Relaxed surfaces of Se5Ta32S8 (C2/m)

Miller indices refer to the conventional cell with roughly a = 22.6 Å, b = 3.3 Å, c = 22.0 Å, beta = 106.3°. A slab's termination, or an adsorbate's site, needn't be the most stable one. Unless it was free, the lattice is the bulk crystal's, which may come from another functional.

A (20-1) slab (16 S, 10 Se and 64 Ta atoms), relaxed in r2SCAN+rVV10:
90
Lattice="6.6422 0 0 1.6606 21.724 0 0 0 25.8493" pbc="T T F"
Se 1.663 21.521 7.783
S 4.981 18.441 8.147
S 1.66 18.316 8.172
S 1.661 15.122 8.375
S 4.982 15.149 8.37
S 1.661 11.9 8.623
S 4.982 11.906 8.624
Se 1.661 8.584 8.68
Se 4.982 8.59 8.674
Se 1.661 5.225 8.964
Se 4.984 5.229 8.963
Ta 3.362 20.079 9.065
Ta 6.601 20.079 9.062
Ta 3.331 16.83 9.287
Ta 6.633 16.829 9.286
S 1.692 1.942 9.493
S 4.953 1.946 9.485
Ta 3.322 13.61 9.534
Ta 6.642 13.61 9.535
Ta 3.323 10.367 9.791
Ta 6.642 10.369 9.79
Ta 3.324 7.007 10.056
Ta 6.642 7.011 10.057
Ta 3.322 3.649 10.349
Ta 6.643 3.644 10.343
Ta 3.323 0.296 10.48
Ta 6.64 0.327 10.47
Ta 1.66 18.707 10.821
Ta 4.982 18.668 10.851
Ta 1.66 15.385 11.084
Ta 4.981 15.364 11.089
Ta 1.661 12.08 11.329
Ta 4.981 12.07 11.331
Ta 1.662 8.762 11.551
Ta 4.982 8.757 11.55
Ta 1.66 5.422 11.826
Ta 4.984 5.416 11.83
Ta 1.655 2.095 12.117
Ta 4.988 2.087 12.114
Ta 3.323 20.477 12.272
Ta 6.64 20.48 12.278
Ta 3.32 17.15 12.567
Ta 6.642 17.15 12.568
Ta 3.321 13.845 12.808
Ta 6.642 13.845 12.807
Ta 3.321 10.523 13.042
Ta 6.643 10.523 13.042
Ta 3.322 7.218 13.283
Ta 6.642 7.218 13.282
Ta 3.319 3.891 13.577
Ta 6.645 3.887 13.571
Ta 3.327 0.548 13.733
Ta 6.636 0.557 13.735
Ta 4.982 18.946 14.023
Ta 1.658 18.952 14.019
Ta 1.66 15.611 14.299
Ta 4.98 15.606 14.298
Ta 1.661 12.298 14.518
Ta 4.981 12.288 14.52
Ta 1.661 9.004 14.76
Ta 4.982 8.983 14.765
Ta 1.661 5.7 14.999
Ta 4.982 5.661 15.028
Ta 1.658 2.348 15.369
Ta 4.983 2.317 15.379
Ta 3.32 20.719 15.501
Ta 6.641 20.724 15.507
Ta 3.319 17.36 15.793
Ta 6.643 17.357 15.793
Ta 3.319 14.001 16.059
Ta 6.643 13.999 16.059
Ta 3.32 10.758 16.315
Ta 6.642 10.758 16.314
S 3.29 0.702 16.357
S 6.671 0.698 16.365
Ta 3.312 7.538 16.562
Ta 6.651 7.539 16.564
Ta 3.28 4.289 16.785
Ta 6.683 4.289 16.788
Se 1.658 19.139 16.886
Se 4.982 19.143 16.885
S 1.66 12.462 17.225
S 4.981 12.468 17.226
Se 1.66 15.777 17.175
Se 4.981 15.783 17.17
S 1.66 9.219 17.48
S 4.982 9.246 17.474
S 1.661 5.926 17.702
S 4.982 6.052 17.678
Se 4.979 2.846 18.067

A (116) slab (40 S, 25 Se and 160 Ta atoms), relaxed in r2SCAN+rVV10:
225
Lattice="11.3857 0 0 3.1928 29.5096 0 0 0 24.4928" pbc="T T F"
Se 4.564 20.24 6.96
Se 3.606 24.833 7.023
Se 1.898 2.732 7.125
Se 0.947 7.36 7.102
S 5.412 15.718 7.16
S 8.132 18.541 7.236
S 7.167 23.112 7.237
S 6.21 27.685 7.234
S 9.767 4.429 7.308
S 8.814 8.995 7.296
S 11.478 11.916 7.292
Se 8.147 13.634 7.348
S 13.925 29.381 7.259
Ta 4.128 17.77 7.634
Ta 13.45 19.654 7.627
Ta 3.116 22.319 7.634
Ta 12.48 24.273 7.639
Ta 3.341 0.609 7.73
Ta 4.43 3.276 7.675
Ta 7.362 3.927 7.665
Ta 2.41 5.26 7.705
Ta 3.47 7.914 7.685
Ta 6.403 8.508 7.67
Ta 1.41 9.851 7.745
Ta 2.475 12.479 7.724
Ta 3.116 15.06 7.697
Ta 12.472 17.042 7.745
Ta 10.536 19.024 7.709
Ta 8.411 20.973 7.691
Ta 9.562 23.618 7.654
Ta 7.46 25.567 7.709
Ta 13.57 26.938 7.673
Ta 8.608 28.198 7.656
Ta 11.514 28.87 7.651
Ta 6.389 1.32 7.776
Ta 9.473 1.982 7.751
Ta 5.413 5.906 7.781
Ta 8.509 6.562 7.766
Ta 4.486 10.525 7.777
Ta 7.549 11.1 7.79
Ta 5.512 13.267 7.757
Ta 11.619 14.354 7.805
Ta 11.495 21.643 7.752
Ta 10.548 26.242 7.753
Ta 9.446 16.499 7.853
S 5.352 18.066 9.731
Se 4.652 22.632 9.717
S 2.117 0.428 9.846
Se 0.926 4.958 9.822
Ta 5.069 15.535 9.843
Ta 8.697 18.635 9.798
Ta 3.913 20.093 9.759
S 7.231 20.719 9.819
Ta 2.928 24.642 9.793
S 6.31 25.327 9.837
Se 3.678 27.191 9.789
S 10.677 2.204 9.892
Ta 2.604 2.898 9.871
Ta 9.257 4.308 9.923
S 9.673 6.788 9.903
Ta 1.66 7.516 9.872
Ta 8.297 8.911 9.922
Se 11.312 9.526 9.858
S 8.712 11.398 9.932
Ta 12.031 12.08 9.927
Se 7.733 16.049 9.851
Ta 2.774 17.392 9.949
Ta 13.112 21.975 9.943
Ta 7.678 23.197 9.859
Ta 6.717 27.819 9.861
Ta 13.379 29.24 9.859
Ta 4.786 0.963 9.977
Ta 8.001 1.658 9.977
Ta 5.91 3.609 10.018
Ta 3.817 5.562 9.983
Ta 7.034 6.243 9.988
Ta 4.947 8.209 10.03
Ta 2.866 10.181 9.992
Ta 6.06 10.855 9.987
Ta 3.967 12.85 10.006
Ta 7.255 13.501 9.95
S 10.575 14.176 10.012
Ta 1.79 14.748 10.045
Ta 12.019 19.334 10.03
Ta 9.908 21.271 9.968
Ta 11.023 23.92 10.002
Ta 8.945 25.884 9.957
Ta 12.16 26.58 9.954
Ta 10.066 28.526 10.016
Ta 10.944 16.69 10.075
S 4.918 20.308 12.06
Ta 8.191 20.953 12.147
Ta 3.485 22.351 12.141
Ta 3.029 0.6 12.22
Ta 6.397 1.306 12.244
Ta 9.734 2.028 12.25
S 1.649 2.724 12.21
Ta 4.28 3.258 12.244
Ta 7.549 3.953 12.249
Ta 2.095 5.182 12.243
Ta 5.432 5.905 12.249
Ta 5.594 13.166 12.24
Ta 3.497 15.12 12.231
Ta 4.659 17.797 12.165
Se 7.511 18.36 12.246
Ta 2.329 19.671 12.191
S 6.798 23.033 12.211
Ta 12.672 24.264 12.22
Se 4.109 24.887 12.174
Ta 7.211 25.502 12.198
Ta 10.553 26.211 12.228
Ta 13.884 26.932 12.216
S 5.845 27.628 12.214
Ta 8.437 28.172 12.241
Ta 11.713 28.865 12.242
Se 14.532 29.466 12.24
S 10.18 4.486 12.282
Ta 8.8 6.61 12.273
Se 11.875 7.255 12.253
Ta 3.309 7.855 12.25
Ta 6.585 8.548 12.251
S 9.176 9.092 12.279
Ta 1.138 9.789 12.277
Ta 4.469 10.509 12.265
Ta 7.811 11.218 12.295
Se 10.913 11.834 12.319
Ta 2.35 12.456 12.272
S 8.224 13.687 12.282
Ta 6.831 15.767 12.345
Ta 12.693 17.05 12.301
Ta 10.362 18.923 12.328
Ta 11.524 21.601 12.262
Ta 9.428 23.554 12.253
Ta 11.537 14.369 12.351
S 10.104 16.412 12.433
Ta 4.077 20.031 14.418
Ta 13.232 21.972 14.448
Ta 4.794 0.967 14.505
Ta 8.012 1.649 14.51
Ta 5.919 3.602 14.474
Ta 3.828 5.553 14.516
Ta 7.042 6.248 14.516
Ta 4.956 8.194 14.477
Ta 2.862 10.141 14.539
Ta 6.076 10.837 14.535
Ta 3.999 12.8 14.491
Ta 1.909 14.746 14.55
Ta 5.114 15.449 14.524
Ta 3.003 17.386 14.463
Ta 12.248 19.328 14.544
S 4.446 22.544 14.481
Ta 7.767 23.219 14.542
Ta 11.054 23.87 14.487
Ta 8.962 25.865 14.506
Ta 12.156 26.539 14.501
Ta 10.074 28.511 14.463
S 2.156 0.423 14.59
Ta 2.571 2.903 14.57
Ta 9.225 4.312 14.622
S 1.152 5.007 14.601
S 9.712 6.782 14.646
Ta 1.642 7.48 14.634
Ta 8.305 8.901 14.631
Ta 7.343 13.523 14.634
Se 7.288 20.671 14.641
Ta 2.991 24.64 14.566
S 6.31 25.322 14.561
Se 3.71 27.194 14.635
Ta 6.725 27.809 14.571
Ta 13.362 29.204 14.621
Se 10.903 2.252 14.671
Se 11.344 9.53 14.704
S 8.712 11.394 14.656
Ta 12.093 12.078 14.7
S 7.79 16.001 14.673
Ta 11.109 16.627 14.734
Ta 6.324 18.085 14.695
Ta 9.952 21.185 14.65
Se 10.37 14.089 14.776
S 9.67 18.655 14.762
Ta 5.576 20.221 16.639
Ta 3.32 0.649 16.727
Ta 6.416 1.304 16.711
Ta 2.356 5.228 16.741
Ta 5.44 5.891 16.717
Ta 4.474 10.479 16.739
Ta 3.527 15.077 16.741
Ta 2.549 19.678 16.747
Ta 3.403 22.366 16.688
Ta 9.51 23.453 16.735
Ta 7.473 25.621 16.702
Ta 10.535 26.195 16.716
Ta 13.611 26.869 16.747
Ta 9.419 1.951 16.788
Ta 4.467 3.283 16.828
Ta 7.399 3.934 16.818
Ta 8.488 6.602 16.763
Ta 3.507 7.85 16.842
Ta 6.414 8.522 16.836
Ta 1.451 9.783 16.82
Ta 7.562 11.153 16.784
Ta 5.46 13.102 16.839
Ta 6.611 15.748 16.802
Ta 4.486 17.696 16.784
Ta 11.906 21.661 16.796
Ta 12.547 24.241 16.769
Ta 8.619 28.213 16.823
Ta 11.551 28.807 16.808
Ta 2.542 12.448 16.854
Ta 11.905 14.401 16.859
Ta 12.957 17.066 16.866
Ta 10.893 18.95 16.859
Se 6.874 23.086 17.145
S 2.061 2.781 17.185
S 1.096 7.34 17.234
S 3.543 24.804 17.201
S 6.207 27.725 17.197
S 8.812 9.035 17.259
S 7.854 13.608 17.255
S 6.89 18.18 17.257
S 9.61 21.002 17.333
Se 9.931 4.478 17.368
Se 14.074 29.36 17.391
Se 11.416 11.887 17.47
Se 10.457 16.481 17.532

A (20-1) slab (8 S, 5 Se and 32 Ta atoms), relaxed in r2SCAN+rVV10 with the first 15 atoms held:
45
Lattice="3.3211 0 0 1.6606 21.724 0 0 0 25.2493" pbc="T T F"
Ta 1.661 18.708 10.715
Ta 1.661 15.371 11.017
Ta 1.661 12.061 11.34
Ta 1.661 8.74 11.646
Ta 1.661 5.41 11.942
Ta 1.661 2.093 12.129
Ta 3.321 20.496 12.182
Ta 3.321 17.166 12.453
Ta 3.321 13.849 12.763
Ta 3.321 10.519 13.086
Ta 3.321 7.202 13.396
Ta 3.321 0.551 13.72
Ta 3.321 3.872 13.668
Ta 1.661 18.958 13.907
Ta 1.661 15.628 14.203
Se 1.66 21.637 7.724
S 1.66 18.312 8.051
S 1.661 15.091 8.31
S 1.661 11.865 8.636
Se 1.66 8.571 8.763
Ta 3.321 20.068 8.869
Se 1.661 5.265 9.056
Ta 3.321 16.812 9.206
S 1.661 2.035 9.521
Ta 3.321 13.589 9.502
Ta 3.321 10.356 9.846
Ta 3.321 7.019 10.164
Ta 3.321 0.337 10.391
Ta 3.322 3.688 10.42
Ta 1.661 12.288 14.515
Ta 1.661 8.97 14.854
Ta 1.661 5.654 15.112
Ta 1.661 2.316 15.371
Ta 3.321 20.736 15.449
Ta 3.321 17.36 15.674
Ta 3.321 13.969 16.004
S 3.321 0.735 16.404
Ta 3.321 10.693 16.363
Ta 3.321 4.234 16.733
Ta 3.321 7.471 16.704
Se 1.66 19.145 16.784
Se 1.661 15.784 17.062
S 1.66 12.445 17.207
S 1.66 9.175 17.568
S 1.661 5.846 17.802

A (001) slab (16 S, 10 Se and 64 Ta atoms), relaxed in r2SCAN+rVV10:
90
Lattice="6.6422 0 0 -1.6606 11.264 0 0 0 36.0171" pbc="T T F"
Se 6.475 0.659 7.329
Ta 0.325 3.095 8.129
Ta 3.246 2.946 8.187
Ta -0.162 6.046 8.541
S 3.287 8.422 8.548
Ta 3.641 5.978 8.577
S 0.044 8.503 8.575
Ta 1.654 1.069 9.268
Ta 4.899 1.125 9.301
Ta 5.04 4.197 9.937
Ta 1.739 4.364 9.947
Ta 1.655 7.575 10.179
Ta 4.981 7.642 10.168
S 1.654 11.082 10.686
S 4.938 11.084 10.743
Ta 0.043 2.434 11.213
Ta 3.328 2.445 11.274
Ta 0.013 5.682 11.715
Ta 3.362 5.675 11.705
Se 0.028 8.526 12.058
Se 3.305 8.503 12.054
Ta 1.658 0.48 12.551
Ta 4.962 0.489 12.557
Ta 1.681 3.81 13.14
Ta 5.011 3.808 13.135
Ta 1.658 7.069 13.547
Ta 4.987 7.089 13.536
S 1.655 10.611 14.068
S 4.976 10.601 14.074
Ta 0.01 1.965 14.482
Ta 3.33 1.971 14.498
Ta 0.01 5.167 14.982
Ta 3.334 5.168 14.982
Se 0.003 8.004 15.396
Se 3.32 8.003 15.394
Ta 1.657 0.046 15.847
Ta 4.978 0.048 15.843
Ta 1.667 3.321 16.373
Ta 4.988 3.323 16.372
Ta 1.661 6.561 16.888
Ta 4.981 6.563 16.885
S 1.659 10.126 17.37
S 4.979 10.124 17.371
Ta -0.002 1.502 17.758
Ta 3.321 1.504 17.763
Ta 0 4.661 18.254
Ta 3.323 4.663 18.259
S 0.001 7.303 18.647
S 3.323 7.305 18.646
Ta 0 10.868 19.13
Ta 3.322 10.865 19.132
Ta 1.654 2.844 19.644
Ta 4.975 2.842 19.645
Ta 1.664 6.119 20.17
Ta 4.985 6.117 20.174
Se 1.657 9.425 20.621
Se 4.983 9.426 20.623
Ta -0.013 0.997 21.035
Ta 3.311 0.998 21.035
Ta -0.009 4.194 21.519
Ta 3.311 4.2 21.536
S 0.006 6.818 21.949
S 3.326 6.827 21.943
Ta 3.315 10.34 22.481
Ta 0.003 10.36 22.47
Ta 1.64 2.355 22.878
Ta 4.952 2.357 22.882
Ta 1.663 5.685 23.466
Ta 5.001 5.676 23.461
Se 1.632 8.903 23.959
Se 4.998 8.925 23.963
Ta -0.041 0.489 24.312
Ta 3.308 0.482 24.302
Ta -0.007 3.719 24.743
Ta 3.278 3.731 24.804
S 0.006 6.347 25.331
S 3.364 6.345 25.274
Ta 3.322 9.787 25.849
Ta 0.006 9.854 25.838
Ta 1.582 1.801 26.07
Ta 4.923 1.968 26.081
Ta 5.064 5.039 26.716
Ta 1.667 5.095 26.749
Ta 6.322 0.187 27.441
S 1.616 8.926 27.442
Ta 3.483 0.119 27.476
S 5.016 9.007 27.469
Ta 0.075 3.219 27.83
Ta 2.996 3.07 27.888
Se 3.488 5.506 28.688

A (112) slab (32 S, 20 Se and 128 Ta atoms), relaxed in r2SCAN+rVV10 with the first 66 atoms held:
180
Lattice="11.3857 0 0 5.1302 22.3995 0 0 0 27.2051" pbc="T T F"
Ta 1.94 2.685 11.371
Ta 5.717 8.891 11.547
S 5.772 14.22 11.451
Se 7.179 19.742 11.498
Ta 5.189 3.377 11.634
Ta 9.98 20.354 11.719
S 7.734 3.985 11.817
Ta 9.331 14.781 11.809
S 9.272 9.512 11.883
Ta 13.108 20.984 11.985
Ta 11.189 4.597 12.141
Ta 11.888 9.995 12.121
Ta 12.509 15.489 12.055
S 15.742 21.42 12.243
Ta 4.349 16.137 12.331
Ta 3.626 10.618 12.389
Ta 3.054 5.122 12.464
Se 6.416 11.207 12.617
Ta 7.835 22.065 12.559
Ta 6.259 5.813 12.72
Se 7.678 16.671 12.662
Ta 5.91 0.357 12.816
Ta 9.745 11.742 12.949
Ta 10.469 17.26 12.89
S 9.737 6.458 13.036
Ta 9.161 0.882 13.138
Ta 12.971 12.389 13.224
Ta 13.592 17.883 13.158
Ta 12.372 6.894 13.294
S 4.822 18.366 13.396
S 1.23 1.493 13.462
Ta 4.763 13.097 13.471
Ta 3.775 2.102 13.645
Ta 4.114 7.525 13.56
Ta 8.377 18.987 13.733
Se 6.915 8.136 13.782
S 8.322 13.658 13.829
Ta 7.024 2.793 13.908
Ta 11.552 19.67 13.987
Ta 10.192 8.692 14.097
Ta 10.945 14.172 14.057
Se 9.933 3.287 14.188
Ta 14.05 14.802 14.32
Ta 14.804 20.282 14.28
Ta 13.443 9.304 14.389
Ta 1.456 3.781 14.469
S 5.287 15.316 14.548
Ta 5.232 9.987 14.644
Se 6.695 20.838 14.595
Ta 4.704 4.473 14.732
Ta 9.496 21.449 14.817
S 7.25 5.081 14.915
Ta 8.847 15.877 14.906
S 8.788 10.608 14.981
Ta 12.623 22.08 15.083
Ta 10.705 5.692 15.239
Ta 11.404 11.091 15.219
Ta 12.025 16.585 15.153
S 10.128 0.116 15.341
Ta 15.251 17.232 15.428
Ta 3.141 11.714 15.487
Ta 2.57 6.218 15.561
Ta 2.22 0.761 15.656
Se 5.932 12.303 15.715
Ta 5.775 6.909 15.818
Se 7.193 17.767 15.759
Se 0.523 2.081 7.097
S 9.709 11.766 7.493
Se 4.985 5.379 7.718
Ta 9.769 16.792 7.725
Ta 9.935 22.284 7.728
Ta 12.552 17.355 7.914
Ta 12.066 11.756 7.996
Ta 7.814 0.597 8.097
S 5.755 13.284 8.14
Se 7.94 18.725 8.125
Ta 11.576 6.569 8.182
Ta 2.987 7.042 8.323
Ta 3.518 12.37 8.256
Ta 15.368 17.995 8.297
Ta 2.63 1.531 8.357
S 7.991 3.023 8.447
Ta 5.582 2.23 8.581
Ta 5.895 7.684 8.627
Ta 10.559 19.211 8.631
S 9.961 8.422 8.701
Ta 10.02 13.828 8.751
Ta 12.999 14.355 8.885
Ta 13.448 19.848 8.87
Ta 11.892 3.665 9.044
Ta 12.472 9.001 9.014
S 15.98 20.326 8.959
Ta 4.004 9.577 9.243
Se 6.708 10.061 9.268
Ta 4.554 15.08 9.278
Ta 3.461 3.963 9.387
Ta 8.387 20.971 9.426
Se 8.221 15.571 9.487
Ta 6.658 4.68 9.684
Ta 10.236 10.655 9.771
Ta 11.481 21.65 9.816
S 10.265 5.324 9.916
Ta 11.007 16.164 9.879
Ta 14.636 22.136 10.026
Ta 13.998 16.788 10.145
S 1.73 0.368 10.301
Ta 1.506 5.852 10.289
Ta 13.448 11.283 10.251
Ta 5.274 11.989 10.31
S 5.26 17.238 10.287
Ta 4.562 6.426 10.497
Ta 4.267 0.995 10.617
Se 7.414 7.008 10.612
Ta 8.83 17.899 10.599
S 8.826 12.554 10.695
Ta 7.512 1.742 10.795
Se 10.345 2.142 10.928
Ta 11.434 13.071 10.941
Ta 12.023 18.575 10.942
Ta 10.643 7.586 11.006
Ta 3.144 13.703 11.197
Ta 15.31 19.189 11.187
Ta 2.539 8.234 11.337
Ta 5.433 1.403 15.835
Ta 9.207 12.864 16.032
Ta 9.976 18.355 16.019
S 9.274 7.607 16.179
Ta 8.683 1.953 16.333
Ta 12.495 13.481 16.269
Ta 13.105 18.985 16.26
Ta 11.907 8.049 16.374
S 15.743 19.47 16.527
Ta 3.346 3.143 16.615
Ta 3.619 8.622 16.622
Ta 4.325 14.185 16.598
S 0.838 2.562 16.655
Ta 6.368 3.869 16.884
Ta 7.842 20.103 16.946
Se 6.425 9.242 17.009
S 7.864 14.812 16.951
Ta 11.076 20.758 16.968
Ta 10.53 15.268 17.073
Ta 9.715 9.9 17.251
Ta 13.511 15.881 17.321
Ta 12.408 4.891 17.41
Ta 13 10.458 17.368
Ta 14.325 21.369 17.443
Se 9.848 4.656 17.709
S 4.736 16.418 17.661
Ta 4.673 11.056 17.783
Ta 3.979 0.139 17.931
Ta 3.991 5.364 18.027
Ta 8.6 16.96 17.977
Se 6.496 22.09 17.963
Ta 6.912 0.657 18.134
S 6.39 6.045 18.19
S 8.499 11.812 18.23
Ta 10.441 7.044 18.284
Ta 11.05 12.228 18.334
Ta 11.535 17.698 18.311
Ta 14.56 18.189 18.436
S 9.451 1.116 18.611
Ta 13.943 12.822 18.598
Ta 8.06 3.049 18.731
Ta 2.042 7.443 18.685
Ta 4.934 8.03 18.782
Ta 5.02 2.533 18.869
Ta 2.302 2.854 18.947
Ta 9.615 19.7 18.95
Se 5.205 13.321 19.05
Ta 9.166 14.12 18.959
Ta 12.514 20.224 19.182
Ta 11.98 14.72 19.305
Se 7.256 18.756 19.25
Ta 11.604 9.488 19.409
S 9.302 8.746 19.545
Ta 14.792 15.258 19.452
Ta 3.06 9.861 19.601
S 2.082 5.117 19.707
S 14.872 20.246 19.705

A (113) slab (32 S, 20 Se and 128 Ta atoms), relaxed in r2SCAN+rVV10 with the first 69 atoms held:
180
Lattice="11.3857 0 0 4.6459 23.6985 0 0 0 26.952" pbc="T T F"
Ta 12.474 13.447 11.347
Ta 14.282 21.444 11.341
S 11.647 5.583 11.449
Ta 4.264 14.158 11.511
Ta 2.806 6.21 11.551
Se 6.225 22.017 11.599
Ta 6.055 6.93 11.721
Ta 9.015 22.631 11.749
S 7.819 14.817 11.763
Se 8.964 7.456 11.934
Ta 10.435 15.327 11.936
Ta 12.139 23.283 11.933
S 10.109 0.095 12.106
Ta 11.873 7.982 12.148
Ta 13.558 15.98 12.12
Ta 3.736 8.702 12.318
Se 4.963 16.594 12.27
Ta 2.278 0.754 12.358
S 6.281 9.33 12.42
Ta 5.453 1.465 12.522
Ta 8.292 17.167 12.528
Ta 8.705 2.109 12.731
Ta 9.736 9.978 12.661
Ta 11.518 17.845 12.717
Ta 12.987 10.541 12.913
Ta 14.696 18.579 12.868
Se 0.596 2.702 12.972
Ta 3.397 3.337 13.111
Ta 4.806 11.26 13.077
S 6.869 19.182 13.15
Ta 6.524 3.997 13.293
S 8.284 11.94 13.305
Ta 9.492 19.722 13.309
S 9.159 4.463 13.491
Ta 10.919 12.406 13.504
Ta 12.597 20.38 13.487
S 15.22 20.92 13.647
Ta 1.252 5.144 13.72
Ta 2.661 13.066 13.685
Se 5.462 13.701 13.825
Ta 4.457 5.863 13.884
Ta 7.394 21.523 13.928
Ta 7.708 6.426 14.135
Ta 8.739 14.294 14.065
Ta 10.571 22.257 14.08
Ta 11.99 14.938 14.275
Ta 13.798 22.935 14.269
S 11.163 7.074 14.377
Ta 3.779 15.649 14.438
Ta 2.322 7.701 14.478
Se 5.74 23.508 14.527
Ta 5.571 8.421 14.649
Ta 3.885 0.423 14.676
S 7.335 16.308 14.691
Ta 7.008 1.076 14.861
Se 8.48 8.947 14.862
Ta 9.951 16.819 14.864
S 9.624 1.586 15.033
Ta 13.074 17.471 15.048
Ta 11.388 9.474 15.075
Ta 3.251 10.194 15.246
Se 4.479 18.085 15.197
Ta 1.794 2.246 15.286
S 5.797 10.821 15.348
Ta 4.969 2.956 15.449
Ta 7.807 18.658 15.456
Ta 9.251 11.469 15.589
Ta 11.034 19.336 15.644
Ta 8.22 3.601 15.659
S 9.752 9.217 7.259
Se 5.952 10.781 7.598
Ta 12.081 9.091 7.9
Ta 2.706 2.206 8.069
Ta 3.564 9.969 8.068
Ta 5.508 2.822 8.25
S 1.067 4.22 8.231
Ta 8.731 18.571 8.289
Ta 9.895 11.337 8.395
Ta 11.552 19.151 8.41
Se 7.002 20.649 8.361
Ta 8.343 3.337 8.483
Ta 12.966 11.848 8.54
S 8.588 13.444 8.639
Ta 14.378 19.886 8.646
Ta 3.471 4.707 8.68
Ta 4.576 12.641 8.719
Se 9.252 5.862 8.832
Ta 9.609 21.062 8.842
Se 5.059 15.189 8.864
S 14.924 22.346 8.922
Ta 6.531 5.377 9.013
Ta 11.049 13.819 9.002
Ta 12.489 21.715 9.005
Ta 13.927 14.446 9.215
Ta 12.457 6.536 9.265
Ta 4.098 7.308 9.344
S 6.559 7.806 9.353
Ta 7.591 23.001 9.472
Ta 10.203 8.394 9.634
Ta 10.563 23.68 9.55
Ta 8.953 15.705 9.687
Ta 11.989 16.367 9.749
Ta 8.994 0.56 9.874
Se 1.175 1.21 9.932
Ta 3.606 17.043 10.002
Ta 2.087 9.026 10.146
Ta 5.353 9.791 10.091
S 7.425 17.673 10.202
Ta 3.927 1.871 10.289
S 8.753 10.421 10.373
Ta 6.969 2.49 10.482
S 9.606 2.909 10.531
Ta 10.005 18.236 10.485
Ta 11.395 10.899 10.59
Ta 13.026 18.894 10.646
Ta 1.705 3.684 10.731
S 4.258 19.395 10.695
Ta 3.153 11.583 10.787
Se 6.007 12.27 10.859
Ta 7.826 20.041 10.948
Ta 4.954 4.406 11.031
Ta 9.191 12.792 11.119
Ta 8.273 4.99 11.21
Ta 11.038 20.769 11.205
Ta 12.503 12.002 15.769
Ta 14.253 20.045 15.838
Se 11.475 4.178 15.928
Ta 2.914 4.833 16.023
Ta 4.368 12.716 16.065
S 6.375 20.648 16.072
Ta 6.037 5.505 16.211
Ta 9.01 21.217 16.221
S 7.853 13.5 16.273
Ta 10.485 13.931 16.323
S 8.665 5.984 16.42
Ta 12.137 21.881 16.391
Ta 13.527 14.532 16.506
S 14.782 22.406 16.576
Ta 12.107 6.631 16.704
Ta 3.976 7.384 16.651
Ta 5.458 0.059 16.849
Se 4.902 15.183 16.855
Ta 8.453 15.853 16.924
Ta 6.87 23.04 16.903
Ta 7.242 8.038 17.143
Ta 8.673 0.749 17.241
Ta 11.518 16.428 17.251
Ta 14.488 17.076 17.314
S 10.885 8.607 17.438
Ta 1.957 9.108 17.46
Ta 4.978 9.867 17.526
Se 0.831 1.397 17.717
Ta 3.532 1.869 17.673
Ta 10.944 11.036 17.806
Ta 9.61 18.361 17.821
Ta 6.402 2.462 17.874
S 7.17 17.765 17.878
Se 8.237 10.566 17.967
Ta 12.485 18.993 17.983
S 8.865 3.094 18.072
Ta 1.556 3.849 18.098
Ta 2.593 11.698 18.131
Ta 7.537 20.176 18.206
Ta 4.469 4.581 18.292
Ta 9.128 13.083 18.326
Ta 7.456 5.096 18.409
Se 15.086 19.383 18.466
Ta 10.561 20.953 18.472
S 5.005 12.183 18.556
Ta 11.956 13.601 18.552
Ta 13.614 21.504 18.579
Ta 3.372 14.189 18.722
Ta 2.514 6.557 18.766
Ta 5.367 7.343 18.91
Ta 8.63 22.946 18.963
Ta 11.49 23.587 19.146
Se 11.548 5.668 19.24
S 6.402 22.051 19.246
S 7.708 7.213 19.527
S 13.84 23.659 19.653
